Relaxed structures from a DFT study of an adatom of Mo on free-standing monolayer 2H-WS2

They can include metastable forms and reference structures, such as a clean host or a free molecule. Learned potentials proposed many of the starting structures, and made any amorphous part.

A slab (MoS72W36, charge -1, net moment 1 μB), relaxed in HSE06:
109
Lattice="18.9535 0 0 -9.4768 16.4142 0 0 0 19" pbc="T T F"
S 0.001 2.067 7.599
S -1.562 15.484 7.739
S 1.563 15.484 7.739
S 3.196 1.787 7.816
S 15.757 1.787 7.815
S 6.328 1.852 7.772
S 9.477 1.857 7.758
S 12.626 1.852 7.772
S -1.605 4.575 7.811
S 1.606 4.574 7.812
S 4.753 4.585 7.817
S 7.906 4.613 7.812
S 11.048 4.613 7.812
S 14.201 4.584 7.817
S -3.172 7.294 7.831
S 0 7.277 7.815
S 3.173 7.294 7.832
S -1.584 9.998 7.808
S 1.584 9.998 7.808
S -3.152 12.731 7.803
S 0 12.726 7.765
S 3.152 12.73 7.804
S -4.703 15.475 7.832
S 4.703 15.474 7.832
S 6.345 7.342 7.866
S 12.608 7.342 7.866
S 9.477 7.365 7.887
S -4.756 10.024 7.867
S 4.757 10.024 7.868
S -6.307 12.749 7.918
S 6.308 12.749 7.919
S -7.747 15.397 7.883
S 7.747 15.396 7.882
S 7.945 10.11 7.961
S 11.009 10.11 7.961
S 9.477 12.911 8.146
W 0 0.122 8.973
W 6.385 0.007 9.316
W 9.477 0.005 9.295
W 12.569 0.007 9.315
W 1.594 2.714 9.322
W 17.359 2.714 9.321
W 7.908 2.757 9.333
W 11.046 2.757 9.333
W -1.554 13.664 9.323
W 1.554 13.664 9.323
W 4.759 2.746 9.356
W 14.195 2.746 9.355
W 0 5.454 9.366
W 3.168 5.471 9.382
W 6.327 5.489 9.389
W 9.477 5.499 9.394
W 12.626 5.489 9.388
W 15.785 5.47 9.381
W -4.729 8.198 9.413
W -1.575 8.186 9.379
W 1.575 8.186 9.379
W 4.729 8.198 9.414
W -3.131 10.922 9.385
W 0 10.919 9.352
W 3.131 10.922 9.385
W -4.662 13.644 9.414
W 4.662 13.644 9.414
W -6.214 16.398 9.444
W 6.215 16.398 9.443
W 7.9 8.241 9.464
W 11.054 8.241 9.463
W -6.281 10.935 9.478
W 6.282 10.935 9.478
W 9.477 11.015 9.572
W -7.678 13.684 9.651
W 7.678 13.683 9.652
S 0 1.634 10.794
S 3.185 1.848 10.923
S 6.352 1.827 10.89
S 9.477 1.82 10.874
S 12.602 1.827 10.889
S 15.769 1.848 10.922
S -1.578 4.515 10.909
S 1.578 4.515 10.91
S 4.75 4.553 10.933
S 7.903 4.552 10.929
S 11.051 4.552 10.929
S 14.204 4.553 10.932
S 0 7.264 10.935
S -1.553 10.01 10.932
S 1.553 10.01 10.932
S -3.065 12.75 10.936
S 3.065 12.75 10.936
S 0 12.757 10.891
S -4.551 15.514 10.924
S -1.532 15.502 10.869
S 1.533 15.502 10.869
S 4.552 15.514 10.923
S -3.14 7.274 10.953
S 3.14 7.274 10.954
S 6.305 7.287 10.979
S 9.477 7.291 10.997
S 12.649 7.286 10.978
S -4.673 9.999 10.982
S 4.673 9.999 10.983
Mo 9.477 15.479 10.998
S 7.871 10.041 11.064
S 11.083 10.041 11.063
S -6.11 12.677 11.086
S 6.11 12.678 11.086
S 9.478 12.918 11.16
S -7.226 15.318 11.401
S 7.227 15.318 11.401

A slab (MoS72W36, charge +2, net moment 4 μB), relaxed in rev-vdW-DF2:
109
Lattice="19.0394 0 0 -9.5197 16.4886 0 0 0 19" pbc="T T F"
S -0.002 1.82 7.189
S 3.174 1.813 7.199
S 6.344 1.831 7.176
S 9.515 1.835 7.159
S 12.686 1.837 7.154
S 15.86 1.834 7.164
S -1.588 4.578 7.161
S 1.589 4.567 7.174
S 4.761 4.574 7.172
S 7.932 4.582 7.166
S 11.102 4.584 7.16
S 14.274 4.583 7.157
S -3.177 7.329 7.16
S 0.001 7.324 7.16
S 3.177 7.325 7.166
S 6.352 7.33 7.172
S 9.52 7.332 7.177
S 12.686 7.332 7.171
S -4.77 10.079 7.181
S -1.592 10.079 7.163
S 1.59 10.077 7.159
S 4.771 10.08 7.173
S 7.949 10.084 7.199
S 11.102 10.077 7.197
S -6.359 12.831 7.228
S -3.179 12.831 7.18
S -0.003 12.827 7.159
S 3.174 12.827 7.16
S 6.354 12.832 7.186
S 9.53 12.828 7.235
S -7.932 15.561 7.237
S -4.762 15.577 7.194
S -1.592 15.577 7.17
S 1.582 15.576 7.156
S 4.755 15.577 7.163
S 7.924 15.579 7.175
W 9.521 0.005 8.738
W 12.684 0.007 8.734
W 7.936 2.751 8.744
W 11.102 2.751 8.735
W 14.27 2.752 8.734
W 17.441 2.753 8.747
W -0.002 5.494 8.74
W 3.175 5.494 8.746
W 6.348 5.495 8.746
W 9.519 5.493 8.745
W 12.69 5.494 8.739
W 15.862 5.496 8.735
W -1.587 8.242 8.736
W 1.587 8.244 8.736
W 4.762 8.243 8.745
W 14.281 8.236 8.747
W 0.001 10.993 8.735
W 3.173 10.995 8.739
W -1.579 13.743 8.745
W 1.585 13.744 8.734
W 4.749 13.748 8.745
W 6.355 0.006 8.762
W 15.85 0.009 8.751
W 1.584 2.744 8.764
W 4.766 2.751 8.759
W 7.933 8.238 8.759
W 11.105 8.235 8.763
W -3.172 10.992 8.751
W 6.347 10.996 8.763
W 9.534 10.977 8.797
W 12.694 10.973 8.781
W -7.934 13.741 8.802
W -4.741 13.752 8.777
W 7.914 13.777 8.774
W -6.323 16.482 8.796
W 9.48 16.484 8.777
S 6.36 1.843 10.332
S 9.524 1.834 10.316
S 12.685 1.836 10.312
S 15.847 1.847 10.32
S -0.023 1.853 10.335
S 3.184 1.855 10.345
S -1.594 4.588 10.317
S 1.583 4.588 10.325
S 4.762 4.588 10.327
S 7.934 4.579 10.322
S 11.107 4.576 10.317
S 14.276 4.58 10.313
S -3.167 7.322 10.316
S 0 7.328 10.312
S 3.169 7.33 10.317
S 6.34 7.322 10.327
S 9.517 7.312 10.333
S 12.7 7.312 10.326
S -4.738 10.052 10.335
S -1.578 10.072 10.315
S 1.586 10.076 10.312
S 4.75 10.075 10.324
S 7.916 10.056 10.345
S -3.141 12.819 10.333
S 0.009 12.823 10.314
S 3.162 12.827 10.315
S 6.315 12.833 10.334
S -1.568 15.574 10.325
S 1.585 15.575 10.312
S 4.737 15.581 10.319
S 11.117 10.045 10.359
S -6.268 12.784 10.379
S 9.44 12.808 10.387
S -4.725 15.579 10.359
S 7.889 15.596 10.354
S -7.955 15.652 10.393
Mo 11.083 13.757 11.846

A slab (MoS72W36, charge +1, net moment 5 μB), relaxed in rev-vdW-DF2:
109
Lattice="19.0394 0 0 -9.5197 16.4886 0 0 0 19" pbc="T T F"
S -0.003 7.328 7.149
S 3.174 7.328 7.149
S 1.586 10.078 7.149
S -0.002 1.824 7.172
S 3.174 1.824 7.172
S 6.347 1.828 7.161
S 9.52 1.831 7.152
S 12.692 1.831 7.151
S 15.865 1.828 7.161
S -1.589 4.578 7.153
S 1.586 4.574 7.157
S 4.761 4.577 7.153
S 7.935 4.578 7.152
S 11.106 4.579 7.152
S 14.277 4.579 7.152
S -3.177 7.329 7.153
S 6.349 7.328 7.153
S 9.522 7.328 7.161
S 12.689 7.329 7.161
S -4.77 10.079 7.173
S -1.594 10.08 7.157
S 4.765 10.079 7.157
S 7.941 10.078 7.173
S 11.105 10.076 7.182
S -6.365 12.835 7.235
S -3.182 12.83 7.173
S -0.003 12.826 7.153
S 3.175 12.826 7.153
S 6.353 12.829 7.172
S 9.537 12.834 7.234
S -7.934 15.552 7.234
S -4.761 15.572 7.181
S -1.59 15.574 7.161
S 1.586 15.574 7.151
S 4.762 15.574 7.161
S 7.934 15.572 7.181
W 6.353 0.004 8.748
W 9.522 0.001 8.73
W 12.69 0.001 8.73
W 15.858 0.004 8.747
W 1.586 2.75 8.744
W 7.937 2.748 8.73
W 11.106 2.747 8.727
W 14.276 2.749 8.73
W 4.765 2.753 8.737
W 17.447 2.753 8.737
W -0.002 5.497 8.728
W 3.174 5.497 8.728
W 6.348 5.495 8.728
W 9.52 5.491 8.731
W 12.691 5.492 8.731
W 15.863 5.495 8.728
W -1.588 8.243 8.728
W 1.586 8.244 8.724
W 4.759 8.243 8.728
W 7.931 8.236 8.738
W 11.105 8.235 8.748
W 14.28 8.237 8.738
W -3.174 10.992 8.744
W 0 10.993 8.728
W 3.172 10.993 8.728
W 6.345 10.991 8.744
W -1.581 13.742 8.738
W 1.586 13.742 8.728
W 4.753 13.742 8.737
W 3.192 0.013 8.768
W 19.02 0.013 8.768
W 9.518 10.969 8.769
W 12.692 10.969 8.769
W -7.934 13.741 8.826
W -4.741 13.752 8.769
W 7.913 13.751 8.768
S 6.356 1.843 10.314
S 9.523 1.833 10.306
S 12.689 1.833 10.305
S 15.856 1.843 10.314
S -0.012 1.862 10.326
S 3.185 1.861 10.326
S -1.59 4.589 10.306
S 1.586 4.59 10.307
S 4.762 4.588 10.307
S 7.933 4.579 10.306
S 11.106 4.575 10.306
S 14.278 4.58 10.306
S -3.168 7.322 10.307
S 0.001 7.33 10.302
S 3.17 7.329 10.302
S 6.34 7.321 10.307
S 9.514 7.313 10.315
S 12.697 7.314 10.315
S 11.105 10.05 10.34
S -4.743 10.052 10.326
S -1.58 10.072 10.308
S 1.586 10.074 10.302
S 4.751 10.071 10.308
S 7.913 10.051 10.326
S -3.144 12.82 10.326
S 0.008 12.822 10.307
S 3.164 12.822 10.307
S 6.315 12.82 10.326
S -4.738 15.586 10.34
S -1.573 15.575 10.314
S 1.586 15.572 10.305
S 4.745 15.575 10.314
S 7.91 15.586 10.34
S -6.26 12.774 10.384
S 9.431 12.773 10.383
S -7.934 15.675 10.383
Mo -7.935 13.743 11.851

A slab (MoS72W36, net moment 6 μB), relaxed in r2SCAN+rVV10:
109
Lattice="19.0199 0 0 -9.5099 16.4717 0 0 0 19" pbc="T T F"
S 0 1.823 6.992
S 3.169 1.83 6.98
S 6.34 1.831 6.972
S 9.51 1.83 6.97
S 12.68 1.831 6.972
S 15.851 1.83 6.98
S -1.586 4.57 6.977
S 1.587 4.57 6.977
S 4.756 4.575 6.972
S 7.925 4.576 6.97
S 11.095 4.576 6.97
S 14.264 4.575 6.972
S -3.17 7.319 6.971
S 0 7.317 6.972
S 3.17 7.32 6.971
S 6.34 7.321 6.97
S 9.51 7.321 6.97
S 12.68 7.321 6.97
S -4.756 10.066 6.971
S -1.585 10.066 6.97
S 1.586 10.066 6.97
S 4.756 10.067 6.971
S 7.926 10.066 6.972
S 11.094 10.066 6.972
S -6.345 12.813 6.977
S -3.173 12.813 6.972
S 0 12.812 6.97
S 3.173 12.813 6.972
S 6.345 12.813 6.977
S 9.51 12.812 6.98
S -7.931 15.56 6.992
S -4.759 15.561 6.977
S -1.586 15.557 6.971
S 1.586 15.557 6.971
S 4.759 15.56 6.977
S 7.932 15.56 6.992
W 3.172 0.002 8.545
W 6.342 0.002 8.536
W 9.51 0 8.533
W 12.678 0.002 8.536
W 15.848 0.002 8.545
W 1.588 2.746 8.545
W 4.76 2.748 8.537
W 7.926 2.746 8.533
W 11.094 2.746 8.533
W 14.26 2.748 8.537
W 17.432 2.746 8.545
W 0 5.489 8.538
W 3.173 5.492 8.536
W 6.341 5.491 8.533
W 9.51 5.491 8.532
W 12.679 5.491 8.533
W 15.847 5.491 8.536
W -4.755 8.236 8.533
W -1.585 8.236 8.533
W 1.585 8.236 8.533
W 4.756 8.236 8.533
W 7.925 8.235 8.533
W 11.095 8.235 8.533
W -6.34 10.978 8.536
W -3.17 10.981 8.533
W 0 10.981 8.532
W 3.171 10.981 8.533
W 6.341 10.978 8.536
W 9.51 10.976 8.537
W -4.756 13.727 8.538
W -1.585 13.727 8.533
W 1.585 13.727 8.533
W 4.757 13.727 8.538
W 7.926 13.723 8.545
W 11.095 13.723 8.545
W 0 0 8.56
S 3.179 1.835 10.109
S 6.344 1.833 10.099
S 9.51 1.831 10.096
S 12.676 1.833 10.099
S 15.841 1.835 10.109
S 0 1.854 10.136
S -1.588 4.583 10.104
S 1.589 4.583 10.104
S 4.759 4.578 10.099
S 7.926 4.576 10.096
S 11.094 4.576 10.096
S 14.261 4.578 10.099
S -3.17 7.323 10.097
S 0 7.322 10.097
S 3.171 7.323 10.097
S 6.341 7.321 10.096
S 9.51 7.319 10.096
S 12.68 7.321 10.096
S -4.753 10.064 10.097
S -1.584 10.066 10.095
S 1.585 10.066 10.095
S 4.754 10.065 10.097
S 7.925 10.061 10.099
S 11.095 10.061 10.099
S -6.335 12.805 10.104
S -3.169 12.811 10.097
S 0 12.811 10.095
S 3.169 12.811 10.097
S 6.335 12.805 10.104
S 9.51 12.802 10.109
S -7.904 15.545 10.136
S 7.905 15.545 10.136
S -4.746 15.556 10.104
S -1.583 15.556 10.097
S 1.583 15.556 10.097
S 4.747 15.556 10.104
Mo 0 0.001 12.03

A slab (MoS72W36, net moment 6 μB), relaxed in rev-vdW-DF2:
109
Lattice="19.0394 0 0 -9.5197 16.4886 0 0 0 19" pbc="T T F"
S 11.107 4.58 7.05
S 9.52 7.328 7.05
S 0 1.815 7.097
S 3.17 1.83 7.07
S 6.345 1.833 7.055
S 9.52 1.832 7.05
S 12.695 1.833 7.055
S 15.869 1.83 7.07
S -1.588 4.571 7.065
S 1.588 4.571 7.065
S 4.76 4.578 7.055
S 7.933 4.58 7.05
S 14.28 4.578 7.055
S -3.173 7.326 7.052
S 0 7.322 7.055
S 3.174 7.326 7.053
S 6.347 7.328 7.05
S 12.693 7.328 7.05
S -4.762 10.077 7.052
S -1.587 10.076 7.05
S 1.588 10.076 7.05
S 4.762 10.077 7.052
S 7.935 10.077 7.055
S 11.104 10.077 7.055
S -6.355 12.828 7.065
S -3.178 12.827 7.055
S 0 12.825 7.05
S 3.179 12.827 7.055
S 6.355 12.828 7.065
S 9.52 12.828 7.07
S -7.948 15.581 7.097
S -4.767 15.578 7.065
S -1.589 15.574 7.052
S 1.589 15.574 7.052
S 4.767 15.578 7.065
S 7.948 15.581 7.097
W 6.35 0.003 8.633
W 9.52 0 8.626
W 12.69 0.003 8.633
W 7.935 2.749 8.627
W 11.105 2.749 8.627
W 4.766 2.751 8.635
W 14.274 2.751 8.635
W 0 5.494 8.637
W 3.177 5.498 8.633
W 6.348 5.497 8.627
W 9.52 5.496 8.625
W 12.691 5.497 8.627
W 15.862 5.498 8.633
W -4.76 8.244 8.626
W -1.587 8.244 8.627
W 1.587 8.244 8.627
W 4.76 8.244 8.626
W 7.933 8.242 8.627
W 11.106 8.242 8.627
W -3.173 10.992 8.627
W 0 10.992 8.625
W 3.174 10.992 8.627
W 6.347 10.988 8.633
W 9.52 10.986 8.635
W 12.692 10.988 8.632
W -4.761 13.741 8.637
W -1.587 13.741 8.627
W 1.587 13.741 8.627
W 4.762 13.741 8.637
W 0 0 8.686
W 3.178 0.003 8.652
W 15.862 0.003 8.652
W 1.592 2.75 8.652
W 17.448 2.75 8.652
W 7.934 13.735 8.652
W 11.106 13.735 8.652
S 3.187 1.84 10.227
S 6.354 1.835 10.208
S 9.52 1.833 10.203
S 12.686 1.835 10.208
S 15.853 1.84 10.227
S -1.593 4.595 10.217
S 1.593 4.595 10.217
S 4.767 4.585 10.208
S 7.935 4.581 10.202
S 11.104 4.581 10.202
S 14.273 4.585 10.208
S -3.174 7.332 10.204
S 0 7.332 10.205
S 3.175 7.332 10.204
S 6.347 7.328 10.203
S 9.52 7.326 10.202
S 12.693 7.328 10.203
S -4.757 10.073 10.204
S -1.586 10.077 10.201
S 1.586 10.077 10.201
S 4.757 10.073 10.204
S 7.932 10.068 10.208
S 11.107 10.068 10.208
S -6.336 12.812 10.217
S -3.17 12.822 10.204
S 0 12.823 10.201
S 3.17 12.822 10.204
S 6.337 12.812 10.217
S 9.52 12.809 10.227
S -4.744 15.57 10.217
S -1.582 15.571 10.204
S 1.583 15.571 10.204
S 4.744 15.57 10.217
S 0 1.882 10.274
S -7.889 15.547 10.274
S 7.889 15.547 10.274
Mo -9.518 16.486 11.95

A slab (MoS72W36, charge -1, net moment 3 μB), relaxed in rev-vdW-DF2:
109
Lattice="19.0394 0 0 -9.5197 16.4886 0 0 0 19" pbc="T T F"
S 0.005 1.816 7.314
S 3.168 1.816 7.314
S 6.344 1.833 7.3
S 9.519 1.842 7.29
S 12.693 1.842 7.29
S 15.869 1.833 7.3
S -1.586 4.577 7.299
S 1.587 4.568 7.303
S 4.759 4.577 7.299
S 7.936 4.589 7.302
S 11.106 4.593 7.304
S 14.277 4.589 7.301
S -3.178 7.331 7.302
S -0.001 7.322 7.293
S 3.175 7.322 7.293
S 6.351 7.331 7.303
S 9.529 7.344 7.323
S 12.684 7.344 7.322
S -4.779 10.089 7.328
S -1.594 10.073 7.293
S 1.587 10.068 7.282
S 4.767 10.073 7.293
S 7.952 10.089 7.329
S -3.177 12.819 7.297
S 0.001 12.82 7.276
S 3.172 12.82 7.276
S 6.351 12.819 7.297
S -4.756 15.574 7.306
S -1.591 15.579 7.287
S 1.587 15.578 7.279
S 4.764 15.579 7.287
S 7.93 15.574 7.306
S 11.106 10.094 7.358
S -6.376 12.839 7.389
S 9.549 12.839 7.389
S -7.933 15.527 7.376
W 1.587 13.74 8.849
W 6.352 0.002 8.878
W 9.523 0.003 8.858
W 12.69 0.003 8.858
W 15.861 0.002 8.878
W -1.586 2.75 8.877
W 1.587 2.741 8.886
W 4.76 2.75 8.877
W 7.935 2.752 8.871
W 11.106 2.753 8.869
W 14.278 2.752 8.871
W -3.171 5.496 8.875
W 0.001 5.494 8.873
W 3.172 5.494 8.873
W 6.344 5.496 8.875
W 9.52 5.5 8.884
W 12.693 5.5 8.884
W -4.753 8.243 8.89
W -1.583 8.242 8.87
W 1.587 8.241 8.864
W 4.756 8.242 8.871
W 7.927 8.243 8.89
W 11.106 8.252 8.915
W -6.345 10.989 8.935
W -3.166 10.993 8.883
W 0.003 10.989 8.857
W 3.17 10.989 8.857
W 6.34 10.992 8.883
W 9.519 10.989 8.936
W -1.574 13.74 8.856
W 4.747 13.74 8.857
W -4.728 13.763 8.891
W 7.901 13.763 8.891
W -6.317 16.474 8.895
W 9.49 16.474 8.895
W 11.106 13.729 8.986
S 6.353 1.836 10.449
S 9.522 1.83 10.44
S 12.691 1.83 10.44
S 15.86 1.836 10.449
S 0.005 7.328 10.445
S 3.169 7.328 10.445
S -1.572 10.075 10.444
S 1.587 10.076 10.434
S 4.745 10.075 10.445
S -3.13 12.83 10.45
S 0.01 12.823 10.429
S 3.163 12.823 10.429
S -1.572 15.572 10.438
S 1.587 15.57 10.429
S 4.746 15.572 10.438
S -0.009 1.833 10.459
S 3.182 1.833 10.459
S -1.584 4.582 10.451
S 1.587 4.581 10.451
S 4.758 4.582 10.451
S 7.93 4.579 10.451
S 11.107 4.577 10.453
S 14.282 4.579 10.451
S -3.16 7.324 10.454
S 6.334 7.324 10.454
S 9.511 7.323 10.471
S 12.702 7.323 10.471
S -4.731 10.06 10.476
S 7.904 10.06 10.476
S 11.107 10.076 10.516
S 6.304 12.83 10.45
S -4.737 15.579 10.479
S 7.911 15.579 10.479
S -7.933 15.633 10.586
S -6.131 12.765 10.657
S 9.305 12.765 10.657
Mo 11.107 13.643 11.724

A slab (MoS72W36, charge -2), relaxed in rev-vdW-DF2:
109
Lattice="19.0394 0 0 -9.5197 16.4886 0 0 0 19" pbc="T T F"
S 0 2.139 7.533
S -1.578 15.556 7.75
S 1.577 15.556 7.75
S 3.193 1.778 7.822
S 6.345 1.849 7.78
S 12.694 1.849 7.78
S 15.847 1.778 7.821
S 9.52 1.857 7.766
S -1.615 4.63 7.786
S 1.616 4.63 7.787
S 4.769 4.596 7.812
S 7.939 4.621 7.814
S 11.1 4.621 7.813
S 14.27 4.597 7.811
S -3.189 7.342 7.818
S 0 7.339 7.795
S 3.189 7.342 7.818
S -1.593 10.062 7.803
S 1.594 10.061 7.803
S -3.175 12.797 7.813
S 0 12.795 7.769
S 3.175 12.797 7.812
S 6.371 7.368 7.862
S 9.52 7.388 7.886
S 12.668 7.368 7.862
S -4.782 10.076 7.869
S 4.782 10.076 7.87
S -6.337 12.803 7.919
S 6.338 12.803 7.918
S -7.837 15.456 7.943
S -4.75 15.541 7.851
S 4.75 15.541 7.851
S 7.838 15.455 7.943
S 7.976 10.146 7.966
S 11.064 10.147 7.966
S 9.52 12.947 8.158
W 0 0.249 9.037
W 6.401 0.003 9.345
W 9.52 0.002 9.321
W 12.638 0.003 9.345
W -1.573 2.772 9.316
W 1.573 2.772 9.316
W -1.563 13.728 9.348
W 1.563 13.728 9.348
W 4.764 2.752 9.372
W 7.937 2.76 9.356
W 11.102 2.76 9.355
W 14.275 2.752 9.371
W -3.18 5.512 9.386
W 0 5.511 9.36
W 3.18 5.512 9.386
W 6.35 5.507 9.401
W 9.52 5.515 9.41
W 12.69 5.507 9.401
W -4.747 8.235 9.425
W -1.583 8.238 9.384
W 1.583 8.238 9.384
W 4.747 8.235 9.425
W -3.147 10.976 9.404
W 0 10.978 9.367
W 3.147 10.976 9.404
W -4.694 13.699 9.448
W 4.694 13.699 9.447
W 7.932 8.266 9.479
W 11.107 8.266 9.479
W -6.308 10.984 9.504
W 6.308 10.984 9.504
W -6.277 16.449 9.482
W 6.277 16.449 9.481
W 9.52 11.046 9.6
W -7.708 13.688 9.7
W 7.709 13.688 9.7
S 0 1.768 10.86
S 6.364 1.835 10.929
S 9.52 1.826 10.914
S 12.676 1.835 10.928
S 3.162 1.866 10.946
S 15.877 1.866 10.945
S -1.58 4.572 10.928
S 1.58 4.572 10.929
S 0 12.817 10.931
Mo 9.52 15.489 10.925
S -1.544 15.571 10.913
S 1.545 15.572 10.913
S 4.759 4.573 10.959
S 7.934 4.567 10.961
S 11.106 4.567 10.961
S 14.281 4.572 10.958
S -3.15 7.316 10.979
S 0 7.316 10.956
S 3.15 7.316 10.979
S 6.327 7.311 11.008
S 9.52 7.314 11.028
S 12.713 7.311 11.007
S -4.69 10.036 11.017
S 4.69 10.037 11.018
S -1.559 10.06 10.963
S 1.559 10.061 10.964
S -3.079 12.806 10.978
S 3.079 12.806 10.978
S -4.589 15.577 10.974
S 4.589 15.577 10.973
S 7.901 10.064 11.103
S 11.138 10.064 11.103
S -6.124 12.711 11.157
S 6.124 12.711 11.157
S 9.52 12.904 11.211
S -7.285 15.361 11.467
S 7.285 15.361 11.466
